Relaxed structures from a DFT study of Cu on Al's site in LaAlO3 (R-3c)

They can include metastable forms and reference structures, such as a clean host or a free molecule. Learned potentials proposed many of the starting structures, and made any amorphous part.

The perfect supercell (32 Al, 32 La and 96 O atoms), relaxed in HSE06:
160
Lattice="0 0 -13.0697 0 -12.3752 4.3566 -10.7172 6.1876 4.3566" pbc="T T T"
O -0.184 -4.641 -9.801
O -1.247 -2.161 -9.803
O -2.863 0 -9.801
La 0 0 -9.802
Al -0.001 -3.094 -8.713
Al -2.68 1.547 -8.713
O -1.433 -8.667 -7.622
O -2.497 -6.187 -7.624
La -0.001 -6.187 -7.623
O -4.112 -4.026 -7.622
O -1.433 -3.707 -7.624
O -5.176 -1.546 -7.624
La -2.68 -1.547 -7.623
O -6.792 0.614 -7.622
O -1.433 0.614 -7.622
O -4.112 0.933 -7.624
O -7.855 3.094 -7.624
La -5.359 3.094 -7.623
O -9.471 5.255 -7.622
Al -0.001 -9.281 -6.534
Al -2.68 -4.641 -6.534
Al -5.359 0 -6.534
Al -0.001 0 -6.534
Al -8.039 4.641 -6.534
O -1.247 -10.215 -5.444
O -3.927 -9.896 -5.446
O -5.543 -7.735 -5.445
La -2.68 -7.734 -5.445
O -0.184 -7.735 -5.445
O -3.927 -5.574 -5.444
O -6.606 -5.255 -5.446
O -1.247 -5.255 -5.446
O -8.222 -3.094 -5.445
La -5.359 -3.094 -5.445
O -2.863 -3.094 -5.445
La -0.001 -3.094 -5.445
O -6.606 -0.933 -5.444
O -1.247 -0.933 -5.444
O -9.285 -0.614 -5.446
O -3.927 -0.614 -5.446
La -8.038 1.547 -5.445
O -5.543 1.547 -5.445
La -2.68 1.547 -5.445
O -9.285 3.707 -5.444
Al -5.359 -6.188 -4.356
Al -0.001 -6.188 -4.356
Al -8.039 -1.547 -4.356
Al -2.68 -1.547 -4.356
Al -5.359 3.094 -4.356
O -2.496 -9.281 -3.267
La -0.001 -9.281 -3.267
O -4.112 -7.12 -3.266
O -6.792 -6.801 -3.268
O -1.433 -6.801 -3.268
O -10.534 -4.64 -3.267
La -8.039 -4.641 -3.267
O -5.176 -4.64 -3.267
La -2.68 -4.641 -3.267
O -6.792 -2.479 -3.266
O -1.433 -2.479 -3.266
O -9.471 -2.16 -3.268
O -4.112 -2.16 -3.268
O -7.855 0 -3.267
La -5.359 0 -3.267
O -2.497 0 -3.267
La -0.001 0 -3.267
O -9.471 2.161 -3.266
O -4.113 2.161 -3.266
O -6.792 2.48 -3.268
O -10.534 4.641 -3.267
La -8.039 4.641 -3.267
Al -2.68 -7.734 -2.178
Al -5.359 -3.094 -2.178
Al -0.001 -3.094 -2.178
Al -8.039 1.547 -2.178
Al -2.68 1.547 -2.178
O -0.184 -10.829 -1.088
O -3.927 -8.668 -1.088
O -6.606 -8.349 -1.09
O -1.247 -8.349 -1.09
O -8.222 -6.188 -1.088
La -5.359 -6.188 -1.089
O -2.863 -6.188 -1.088
La -0.001 -6.188 -1.089
O -6.606 -4.027 -1.088
O -1.247 -4.027 -1.088
O -9.285 -3.708 -1.09
O -3.927 -3.708 -1.09
La -8.038 -1.547 -1.089
O -5.543 -1.547 -1.088
La -2.68 -1.547 -1.089
O -0.184 -1.547 -1.088
O -9.285 0.614 -1.088
O -3.927 0.614 -1.088
O -6.606 0.933 -1.09
O -8.222 3.093 -1.088
La -5.359 3.094 -1.089
Al -0.001 -9.281 0.001
Al -8.039 -4.641 0.001
Al -2.68 -4.641 0.001
Al -5.359 0 0.001
Al -0.001 0 0.001
Al -8.039 4.641 0.001
O -1.433 -9.895 1.089
O -5.176 -7.734 1.089
La -2.68 -7.734 1.09
O -6.792 -5.573 1.091
O -1.433 -5.573 1.091
O -9.471 -5.254 1.089
O -4.112 -5.254 1.089
O -7.855 -3.093 1.089
La -5.359 -3.094 1.09
O -2.496 -3.093 1.089
La -0.001 -3.094 1.09
O -9.471 -0.932 1.091
O -4.113 -0.932 1.091
O -6.792 -0.613 1.089
O -1.433 -0.614 1.089
O -10.534 1.547 1.089
La -8.039 1.547 1.09
O -5.176 1.547 1.089
La -2.68 1.547 1.09
O -6.792 3.708 1.091
O -9.471 4.027 1.089
Al -5.359 -6.188 2.179
Al -0.001 -6.188 2.179
Al -8.039 -1.547 2.179
Al -2.68 -1.547 2.179
Al -5.359 3.094 2.179
O -1.247 -11.443 3.267
O -2.863 -9.282 3.269
La -0.001 -9.281 3.268
O -6.606 -7.121 3.269
O -1.247 -7.121 3.269
O -9.285 -6.802 3.267
O -3.927 -6.802 3.267
La -8.038 -4.641 3.268
O -5.543 -4.641 3.268
La -2.68 -4.641 3.268
O -9.285 -2.48 3.269
O -3.927 -2.48 3.269
O -6.606 -2.161 3.267
O -8.222 0 3.268
La -5.359 0 3.268
O -6.606 2.161 3.269
O -9.285 2.48 3.267
La -8.038 4.641 3.268
Al -2.68 -7.734 4.357
Al -5.359 -3.094 4.357
Al -8.039 1.547 4.357
O -4.112 -8.348 5.446
O -7.855 -6.187 5.446
La -5.359 -6.187 5.446
O -9.471 -4.026 5.447
O -6.792 -3.707 5.445
O -10.534 -1.546 5.446
La -8.039 -1.547 5.446
O -9.471 0.933 5.445
Al -8.039 -4.641 6.535
O -9.285 -5.574 7.625

A periodic cell (31 Al, 1 Cu, 32 La and 96 O atoms, net moment 2 μB), relaxed in HSE06:
160
Lattice="0 0 -13.0697 0 -12.3752 4.3566 -10.7172 6.1876 4.3566" pbc="T T T"
O -1.43 -0.615 -11.979
O -0.195 -4.651 -9.785
O -1.25 -2.166 -9.803
La -5.357 -0.007 -9.797
O -2.859 -0.001 -9.8
La -0.006 0 -9.8
Al -0.001 -3.095 -8.713
Al -2.678 1.547 -8.714
O -1.437 -8.672 -7.621
O -2.489 -6.186 -7.625
O -4.109 -4.032 -7.628
O -1.431 -3.703 -7.616
O -5.163 -1.556 -7.614
La -2.674 -1.549 -7.622
O -6.785 0.561 -7.598
O -1.434 0.615 -7.619
O -4.113 0.932 -7.628
O -7.811 3.128 -7.602
O -9.469 5.256 -7.627
Al -0.001 -9.281 -6.534
Al -2.679 -4.64 -6.534
Al -5.34 -0.01 -6.52
Al 0 0 -6.534
O -3.912 -9.891 -5.457
O -0.187 -7.732 -5.451
O -9.282 -0.617 -5.452
La -8.038 1.547 -5.46
O -9.289 3.705 -5.45
O -1.241 -10.216 -5.44
La -8.034 -7.729 -5.44
O -5.542 -7.737 -5.439
La -2.675 -7.731 -5.447
O -3.928 -5.575 -5.448
O -6.607 -5.259 -5.448
O -1.25 -5.254 -5.442
La -10.715 -3.099 -5.443
O -8.217 -3.095 -5.444
La -5.36 -3.098 -5.444
O -2.871 -3.094 -5.445
O -6.593 -0.938 -5.43
O -1.243 -0.94 -5.445
O -3.917 -0.608 -5.443
O -5.542 1.55 -5.449
Al -5.358 -6.186 -4.355
Al 0 -6.188 -4.356
Al -8.037 -1.546 -4.356
Al -2.68 -1.547 -4.356
Al -5.36 3.095 -4.356
La -5.353 -9.282 -3.272
O -2.5 -9.282 -3.267
La -0.005 -9.282 -3.268
O -4.11 -7.116 -3.266
O -6.789 -6.784 -3.256
O -1.431 -6.805 -3.267
O -10.534 -4.641 -3.266
La -8.039 -4.634 -3.266
O -5.172 -4.634 -3.274
La -2.683 -4.645 -3.269
O -6.796 -2.479 -3.258
O -1.443 -2.486 -3.269
O -9.474 -2.161 -3.272
O -4.116 -2.153 -3.267
La -10.714 0.003 -3.264
O -7.861 0.001 -3.268
La -5.363 0.002 -3.265
O -2.489 0 -3.267
O -9.468 2.167 -3.265
O -4.11 2.16 -3.27
O -6.788 2.476 -3.267
O -10.534 4.645 -3.273
La -8.038 4.637 -3.264
Al -8.039 -7.713 -2.163
Al -2.68 -7.734 -2.178
Al -5.36 -3.093 -2.178
Al -0.02 -3.084 -2.192
Al -8.039 1.547 -2.178
Al -2.681 1.547 -2.178
La -2.677 -10.824 -1.086
O -0.188 -10.835 -1.082
O -3.929 -8.664 -1.088
O -1.25 -8.353 -1.09
O -6.609 -8.336 -1.075
O -8.234 -6.183 -1.084
La -5.355 -6.187 -1.087
O -2.86 -6.187 -1.089
La -0.007 -6.187 -1.084
O -6.603 -4.034 -1.09
O -1.247 -4.026 -1.084
O -9.282 -3.702 -1.09
O -3.926 -3.709 -1.093
O -5.543 -1.551 -1.082
La -8.039 -1.543 -1.091
La -2.686 -1.545 -1.09
O -0.197 -1.538 -1.098
O -9.289 0.618 -1.089
O -3.929 0.609 -1.096
O -6.609 0.927 -1.09
La -10.714 3.092 -1.091
O -8.216 3.093 -1.088
La -5.363 3.091 -1.091
Al -0.002 -9.283 -0.001
Al -8.039 -4.641 0
Al -2.682 -4.641 0.002
Al -5.359 0.001 0
Al -0.002 0.002 0
Al -8.04 4.64 0
La 0 -12.371 1.088
O -1.432 -9.894 1.092
O -5.173 -7.737 1.095
La -2.685 -7.738 1.091
O -6.795 -5.579 1.091
O -1.448 -5.578 1.101
O -4.119 -5.253 1.084
O -9.474 -5.247 1.091
O -7.843 -3.098 1.085
La -5.354 -3.094 1.087
O -2.501 -3.093 1.088
La -0.003 -3.087 1.085
O -9.468 -0.945 1.076
O -4.11 -0.928 1.091
O -6.788 -0.611 1.095
O -10.535 1.544 1.093
La -8.039 1.547 1.104
La -2.677 1.544 1.088
O -5.165 1.557 1.073
O -6.795 3.711 1.096
O -9.484 4.032 1.075
Al -5.359 -6.188 2.179
Al -0.019 -6.199 2.193
Al -8.038 -1.568 2.164
Al -2.68 -1.547 2.179
O -8.266 -0.034 3.247
O -6.556 2.138 3.245
O -9.292 2.533 3.243
O -1.251 -11.437 3.272
O -2.871 -9.283 3.269
O -6.603 -7.12 3.273
O -1.246 -7.134 3.271
O -9.281 -6.802 3.259
O -3.923 -6.797 3.265
La -8.038 -4.647 3.267
O -5.543 -4.641 3.267
La -2.683 -4.638 3.27
O -9.288 -2.497 3.257
O -3.93 -2.478 3.267
O -6.608 -2.162 3.271
Al -2.68 -7.734 4.357
Al -5.358 -3.095 4.358
Cu -8.039 1.547 4.357
O -4.113 -8.335 5.443
O -7.86 -6.186 5.445
La -5.362 -6.183 5.444
O -9.47 -4.022 5.449
O -6.79 -3.711 5.446
La -8.043 -1.552 5.441
O -10.535 -1.544 5.44
O -9.521 0.955 5.469
Al -5.341 -9.27 6.521
Al -8.039 -4.641 6.535
O -9.288 -5.571 7.624

A periodic cell (31 Al, 1 Cu, 32 La and 96 O atoms, charge -1, net moment 1 μB), relaxed in HSE06:
160
Lattice="0 0 -13.0697 0 -12.3752 4.3566 -10.7172 6.1876 4.3566" pbc="T T T"
O -1.425 -0.604 -11.964
La -2.673 1.542 -11.976
O -0.214 -4.681 -9.763
O -1.257 -2.183 -9.808
La -5.352 0.003 -9.8
O -2.869 -0.014 -9.78
Al -0.008 -3.108 -8.716
Al -2.684 1.544 -8.707
O -2.473 -6.171 -7.658
O -7.828 3.102 -7.661
O -9.468 5.225 -7.666
O -1.434 -8.665 -7.614
O -4.109 -8.309 -7.602
O -4.107 -4.019 -7.629
O -6.783 -3.695 -7.603
O -1.433 -3.692 -7.602
La -2.685 -1.553 -7.625
O -5.158 -1.537 -7.628
O -6.796 0.619 -7.617
O -1.489 0.608 -7.583
O -9.473 0.962 -7.598
O -4.133 0.959 -7.619
Al -8.045 4.602 -6.56
Al -0.006 -9.278 -6.538
Al -2.681 -4.647 -6.54
Al -5.36 0 -6.535
Al -0.04 -0.014 -6.506
O -3.923 -9.906 -5.458
O -3.928 -5.614 -5.493
O -6.609 -5.28 -5.463
O -1.251 -5.267 -5.451
La -5.368 -3.098 -5.451
O -1.255 -0.979 -5.456
O -6.612 -0.944 -5.464
O -9.289 -0.632 -5.456
O -3.923 -0.62 -5.455
O -9.307 3.627 -5.491
O -1.246 -10.237 -5.447
O -5.55 -7.759 -5.418
La -2.678 -7.739 -5.445
O -0.198 -7.741 -5.427
La -10.707 -3.101 -5.44
O -8.217 -3.111 -5.42
O -2.884 -3.119 -5.42
La -8.036 1.532 -5.445
O -5.545 1.525 -5.419
La -2.692 1.55 -5.442
Al -5.351 -6.187 -4.369
Al -8.037 -1.548 -4.355
Al -2.681 -1.546 -4.356
Al -5.363 3.094 -4.358
O -5.126 -4.605 -3.353
La -5.353 -9.272 -3.268
O -2.492 -9.265 -3.289
O -4.101 -7.103 -3.268
O -6.773 -6.781 -3.256
O -10.521 -4.637 -3.282
La -2.669 -4.642 -3.271
O -1.438 -2.473 -3.258
O -6.779 -2.449 -3.271
O -9.474 -2.141 -3.265
O -4.106 -2.114 -3.257
La -10.713 -0.001 -3.265
O -7.853 0.021 -3.294
La -5.366 0.009 -3.264
O -2.477 0.026 -3.292
O -9.475 2.168 -3.255
O -4.11 2.175 -3.261
O -6.793 2.5 -3.254
O -10.537 4.643 -3.297
O -1.427 -6.784 -3.248
La -8.023 -4.638 -3.217
Al -2.681 -7.734 -2.178
Al -5.321 -3.079 -2.206
Al -0.001 -3.092 -2.178
Al -8.039 1.548 -2.178
O -6.483 -4.04 -1.192
O -3.935 -8.684 -1.109
O -6.606 -8.384 -1.105
O -1.26 -8.365 -1.088
O -8.286 -6.326 -1.125
La -10.695 -6.188 -1.066
La -5.381 -6.178 -1.087
O -2.869 -6.203 -1.068
La -0.008 -6.196 -1.088
O -1.229 -4.051 -1.094
O -9.303 -3.675 -1.123
O -3.872 -3.701 -1.13
La -8.03 -1.57 -1.063
O -0.203 -1.556 -1.085
O -5.542 -1.548 -1.059
La -2.676 -1.539 -1.088
O -9.285 0.595 -1.103
O -3.928 0.6 -1.111
O -6.604 0.927 -1.101
La -10.712 3.086 -1.092
O -8.226 3.074 -1.062
La -5.366 3.096 -1.091
O -0.235 -10.863 -1.004
Al -0.01 -9.281 0.012
Cu -8.039 -4.64 0
Al -2.678 -4.637 -0.006
Al -10.716 0.001 0.002
Al -5.354 0.016 0.003
Al -8.042 4.643 -0.002
O -1.434 -9.854 1.137
La -8.049 -7.71 1.063
O -5.163 -7.726 1.071
La -2.683 -7.728 1.089
O -6.775 -5.605 1.124
O -1.438 -5.561 1.101
O -4.115 -5.231 1.09
La -10.697 -3.102 1.087
La -5.383 -3.092 1.066
O -2.492 -3.078 1.068
La -0.01 -3.095 1.087
O -7.793 -2.954 1.125
O -9.472 -0.896 1.105
O -4.104 -0.909 1.095
O -6.772 -0.532 1.135
O -10.534 1.57 1.063
La -8.043 1.563 1.089
O -5.147 1.588 1.05
O -6.79 3.727 1.1
O -9.466 4.039 1.107
O -9.596 -5.24 1.192
Al -2.68 -10.821 2.184
Al -5.355 -6.189 2.182
Al -0.006 -6.191 2.181
Al -8.033 -1.507 2.203
Al -2.681 -1.546 2.178
O -1.252 -7.159 3.246
La -8.055 -4.642 3.217
O -6.605 2.133 3.242
O -1.254 -11.449 3.273
O -2.888 -9.297 3.302
O -6.604 -7.139 3.266
O -9.299 -6.831 3.272
O -3.927 -6.803 3.258
O -5.557 -4.643 3.282
La -2.688 -4.635 3.264
O -9.305 -2.499 3.257
O -3.937 -2.488 3.251
O -6.61 -2.13 3.31
O -8.25 -0.007 3.305
O -9.283 2.476 3.261
Al -2.681 -7.734 4.357
Al -5.365 -3.088 4.356
Al -8.039 1.548 4.357
Al -10.714 6.183 4.357
O -7.861 -6.169 5.42
La -5.371 -6.179 5.44
La -8.039 -1.553 5.448
O -10.529 -1.521 5.419
La -10.71 -6.182 5.451
O -9.469 -4 5.464
Al -5.355 -9.277 6.532
Al -8.039 -4.64 6.535
La -8.039 -7.727 7.622
O -9.295 -5.585 7.604

A periodic cell (31 Al, 1 Cu, 32 La and 96 O atoms, charge -2), relaxed in HSE06:
160
Lattice="0 0 -13.0697 0 -12.3752 4.3566 -10.7172 6.1876 4.3566" pbc="T T T"
O -1.437 -0.55 -11.907
Al -2.678 -1.542 -10.887
O -1.225 -7.138 -9.77
O -0.169 -4.65 -9.789
La -2.661 -4.629 -9.801
O -1.258 -2.172 -9.797
O -2.885 -0.013 -9.767
La 0.001 -0.023 -9.801
O -6.522 2.131 -9.76
Al -0.008 -12.324 -8.679
Al -2.679 -7.733 -8.712
Al 0 -3.094 -8.713
Al -7.99 1.527 -8.679
Al -2.679 1.545 -8.712
O -4.116 -4.05 -7.651
O -1.448 -8.693 -7.621
La -5.346 -6.187 -7.622
O -2.493 -6.196 -7.618
La -0.001 -6.165 -7.625
O -6.788 -3.667 -7.608
O -1.434 -3.72 -7.635
La -2.66 -1.557 -7.625
O -5.143 -1.543 -7.63
O -6.801 0.574 -7.609
O -1.446 0.617 -7.609
O -4.131 0.961 -7.626
O -7.803 3.068 -7.554
O -9.455 5.253 -7.618
Al -5.349 -9.282 -6.53
Al 0 -9.281 -6.535
Al -2.683 -4.637 -6.539
Al -5.359 0 -6.535
Al -8.035 4.637 -6.53
O -3.889 -9.882 -5.467
O -0.223 -7.752 -5.452
O -9.274 -5.563 -5.454
O -3.935 -5.573 -5.454
O -1.263 -5.253 -5.452
O -2.915 -3.068 -5.516
O -9.272 -0.617 -5.461
O -3.917 -0.574 -5.46
O -1.228 -10.245 -5.443
O -5.542 -7.735 -5.443
La -2.692 -7.721 -5.442
O -6.604 -5.247 -5.444
La -10.711 -3.083 -5.448
O -8.227 -3.093 -5.438
La -5.365 -3.104 -5.448
O -6.587 -0.961 -5.444
O -1.233 -0.923 -5.446
O -5.575 1.543 -5.44
La -8.058 1.557 -5.445
O -9.284 3.72 -5.435
La 0 -3.095 -5.321
Al -5.359 -6.188 -4.357
Al -8.039 -1.546 -4.358
Al -2.728 -1.527 -4.391
Al -5.36 3.094 -4.355
O -1.606 -2.469 -3.353
La -5.353 -9.272 -3.266
O -2.491 -9.282 -3.276
La -0.008 -9.292 -3.265
O -4.114 -7.128 -3.269
O -6.783 -6.803 -3.26
O -1.444 -6.812 -3.259
La -8.026 -4.654 -3.272
O -10.495 -4.623 -3.262
O -5.176 -4.64 -3.27
O -9.49 -2.13 -3.27
O -4.195 -2.132 -3.31
O -7.833 0.013 -3.302
La -5.366 0.012 -3.265
O -2.504 0.018 -3.262
O -9.46 2.171 -3.273
O -4.119 2.16 -3.268
O -6.786 2.492 -3.258
La -8.057 4.629 -3.269
O -10.549 4.65 -3.281
La -2.631 -4.612 -3.228
O -6.829 -2.493 -3.246
La -0.001 -0.055 -3.227
Al -2.685 -7.743 -2.173
Al -5.369 -3.093 -2.184
Cu 0 -3.094 -2.178
Al -8.04 1.542 -2.183
O -9.281 0.55 -1.163
La -2.661 -10.825 -1.085
O -0.175 -10.824 -1.095
O -3.93 -8.709 -1.105
O -1.244 -8.351 -1.094
O -6.602 -8.326 -1.063
O -8.225 -6.179 -1.096
La -5.372 -6.188 -1.092
La 0 -6.133 -1.129
O -6.604 -4.036 -1.084
O -9.27 -3.682 -1.093
O -3.941 -3.707 -1.103
O -5.55 -1.554 -1.08
La -2.631 -1.575 -1.13
La -8.027 -1.549 -1.091
O -3.927 0.611 -1.089
O -6.602 0.921 -1.103
O -8.216 3.074 -1.087
La -5.365 3.075 -1.085
O -2.927 -6.247 -1.045
O -1.338 -4.175 -0.996
O -0.262 -1.398 -0.993
Al 0 -9.281 0
Al -2.721 -4.673 0.034
Al -8.039 -4.642 -0.001
Al -10.71 -0.052 -0.034
Al -5.359 0 0
La -0.001 -3.093 0.964
O -10.456 1.398 0.992
O -9.381 4.174 0.996
O -1.442 -9.888 1.082
O -5.146 -7.73 1.085
La -2.676 -7.745 1.091
O -6.808 -5.601 1.091
O -9.493 -5.238 1.057
O -4.147 -5.225 1.098
O -7.825 -3.115 1.103
La -5.353 -3.076 1.085
O -2.502 -3.074 1.086
O -9.455 -1.014 1.053
O -4.116 -0.921 1.102
O -6.791 -0.611 1.088
La -2.691 1.549 1.091
La -8.087 1.575 1.129
O -5.168 1.554 1.08
O -6.777 3.707 1.103
O -1.486 -5.604 1.168
Al -2.684 -10.819 2.183
Al -10.712 -6.187 2.174
Al -5.359 -6.188 2.178
Al -0.006 -6.189 2.183
Al -8.034 -1.556 2.173
O -9.232 -6.771 3.188
La -8.086 4.612 3.228
O -1.263 -11.361 3.304
O -2.893 -9.26 3.254
O -6.571 -7.151 3.259
O -3.909 -6.774 3.265
La -8.042 -4.631 3.265
O -5.572 -4.646 3.272
O -9.276 -2.487 3.274
O -3.932 -2.492 3.258
O -6.599 -2.16 3.267
O -8.214 -0.018 3.262
La -5.352 -0.012 3.265
O -9.111 2.469 3.353
Al -7.997 -7.703 4.322
Al -5.358 -3.094 4.355
O -4.114 -8.34 5.44
O -7.791 -6.129 5.401
La -8.057 -1.55 5.441
O -9.485 0.923 5.445
O -9.474 -4.024 5.45
O -10.543 -1.551 5.451
Al -8.033 -4.633 6.529

The perfect supercell (32 Al, 32 La and 96 O atoms), relaxed in DD-r2SCAN (22.6% exact exchange):
160
Lattice="0 0 -13.0462 0 -12.3347 4.3487 -10.6821 6.1673 4.3487" pbc="T T T"
O -1.262 -7.066 -9.783
O -0.147 -4.625 -9.784
O -3.932 -2.44 -9.783
O -1.262 -2.185 -9.785
O -2.818 0 -9.784
La -0.001 0 -9.784
O -6.603 2.185 -9.783
Al -0.001 -3.084 -8.697
Al -2.671 1.542 -8.697
O -1.41 -8.607 -7.609
O -2.525 -6.167 -7.61
La -0.001 -6.167 -7.61
O -4.081 -3.982 -7.609
O -1.41 -3.727 -7.611
O -5.195 -1.542 -7.61
La -2.671 -1.542 -7.61
O -6.751 0.644 -7.609
O -1.41 0.644 -7.609
O -4.081 0.898 -7.611
O -7.866 3.084 -7.61
La -5.342 3.084 -7.61
O -9.422 5.269 -7.609
Al -0.001 -9.251 -6.523
Al -2.671 -4.625 -6.523
Al -5.342 0 -6.523
Al -0.001 0 -6.523
Al -8.012 4.626 -6.523
O -1.262 -10.149 -5.434
O -3.932 -9.894 -5.436
O -5.488 -7.709 -5.435
La -2.671 -7.709 -5.435
O -0.147 -7.709 -5.435
O -9.273 -5.524 -5.434
O -3.932 -5.524 -5.434
O -6.603 -5.269 -5.436
O -1.262 -5.269 -5.436
O -8.159 -3.084 -5.435
La -5.342 -3.084 -5.435
O -2.818 -3.084 -5.435
La -0.001 -3.084 -5.435
O -6.603 -0.898 -5.434
O -1.262 -0.898 -5.434
O -9.273 -0.643 -5.436
O -3.932 -0.643 -5.436
La -8.012 1.542 -5.435
O -5.488 1.542 -5.435
La -2.671 1.542 -5.435
O -9.273 3.727 -5.434
Al -5.342 -6.167 -4.348
Al -0.001 -6.167 -4.348
Al -8.012 -1.542 -4.348
Al -2.671 -1.542 -4.348
Al -5.342 3.084 -4.348
O -2.525 -9.251 -3.261
La -0.001 -9.251 -3.261
O -4.081 -7.066 -3.26
O -6.751 -6.811 -3.262
O -1.41 -6.811 -3.262
O -10.536 -4.625 -3.261
La -8.012 -4.625 -3.261
O -5.195 -4.625 -3.261
La -2.671 -4.625 -3.261
O -6.751 -2.44 -3.26
O -1.41 -2.44 -3.26
O -9.422 -2.185 -3.262
O -4.081 -2.185 -3.262
O -7.866 0 -3.261
La -5.342 0 -3.261
O -2.525 0 -3.261
La -0.001 0 -3.261
O -9.422 2.185 -3.26
O -4.081 2.185 -3.26
O -6.751 2.44 -3.262
O -10.536 4.626 -3.261
La -8.012 4.626 -3.261
Al -2.671 -7.709 -2.174
Al -5.342 -3.084 -2.174
Al -0.001 -3.084 -2.174
Al -8.012 1.542 -2.174
Al -2.671 1.542 -2.174
O -0.147 -10.793 -1.087
O -3.932 -8.607 -1.086
O -6.603 -8.353 -1.088
O -1.262 -8.353 -1.088
O -8.159 -6.167 -1.087
La -5.342 -6.167 -1.087
O -2.818 -6.167 -1.087
La -0.001 -6.167 -1.087
O -6.603 -3.982 -1.086
O -1.262 -3.982 -1.086
O -9.273 -3.727 -1.088
O -3.932 -3.727 -1.088
La -8.012 -1.542 -1.087
O -5.488 -1.542 -1.087
La -2.671 -1.542 -1.087
O -0.147 -1.542 -1.087
O -9.273 0.644 -1.086
O -3.932 0.644 -1.086
O -6.603 0.898 -1.088
O -8.159 3.084 -1.087
La -5.342 3.084 -1.087
Al -0.001 -9.251 0.001
Al -8.012 -4.625 0.001
Al -2.671 -4.625 0.001
Al -5.342 0 0.001
Al -0.001 0 0.001
Al -8.012 4.626 0.001
O -1.41 -9.894 1.087
O -5.195 -7.709 1.088
La -2.671 -7.709 1.088
O -6.751 -5.524 1.089
O -1.41 -5.524 1.089
O -9.422 -5.269 1.087
O -4.081 -5.269 1.087
O -7.866 -3.084 1.088
La -5.342 -3.084 1.088
O -2.525 -3.084 1.088
La -0.001 -3.084 1.088
O -9.422 -0.898 1.089
O -4.081 -0.898 1.089
O -6.751 -0.643 1.087
O -1.41 -0.643 1.087
O -10.536 1.542 1.088
La -8.012 1.542 1.088
O -5.195 1.542 1.088
La -2.671 1.542 1.088
O -6.751 3.727 1.089
O -9.422 3.982 1.087
Al -5.342 -6.167 2.175
Al -0.001 -6.167 2.175
Al -8.012 -1.542 2.175
Al -2.671 -1.542 2.175
Al -5.342 3.084 2.175
O -1.262 -11.436 3.261
O -2.818 -9.251 3.262
La -0.001 -9.251 3.262
O -6.603 -7.066 3.263
O -9.273 -6.811 3.261
O -3.932 -6.811 3.261
La -8.012 -4.625 3.262
O -5.488 -4.625 3.262
La -2.671 -4.625 3.262
O -9.273 -2.44 3.263
O -6.603 -2.185 3.261
O -8.159 0 3.262
La -5.342 0 3.262
O -9.273 2.44 3.261
La -8.012 4.625 3.262
Al -2.671 -7.709 4.349
Al -5.342 -3.084 4.349
Al -8.012 1.542 4.349
O -4.081 -8.353 5.436
O -7.866 -6.167 5.436
La -5.342 -6.167 5.436
O -9.422 -3.982 5.437
O -6.751 -3.727 5.435
O -10.536 -1.542 5.436
La -8.012 -1.542 5.436
O -9.422 0.898 5.436
Al -8.012 -4.625 6.524
